Relaxed surfaces of Sn (P6/mmm)

Miller indices refer to the conventional cell with roughly a = 3.2 Å, c = 3.0 Å. A slab's termination, or an adsorbate's site, needn't be the most stable one. Unless it was free, the lattice is the bulk crystal's, which may come from another functional.

A (30-31) slab (Sn18), relaxed in r2SCAN+rVV10 with the first 8 atoms held:
18
Lattice="3.2225 0 0 1.6112 9.4423 0 0 0 29.3877" pbc="T T F"
Sn 1.611 4.92 11.583
Sn 1.611 7.793 12.472
Sn 3.222 1.223 13.361
Sn 3.222 4.095 14.249
Sn 3.222 6.968 15.138
Sn 1.611 0.398 16.027
Sn 1.611 3.271 16.916
Sn 1.611 6.143 17.804
Sn 0.009 0.006 7.111
Sn 3.221 2.795 8.142
Sn 3.225 5.684 9.012
Sn 3.229 8.643 9.655
Sn 1.609 2.053 10.698
Sn 1.614 9.01 18.69
Sn 3.216 2.421 19.732
Sn 3.22 5.379 20.376
Sn 3.224 8.268 21.245
Sn 1.602 1.615 22.276
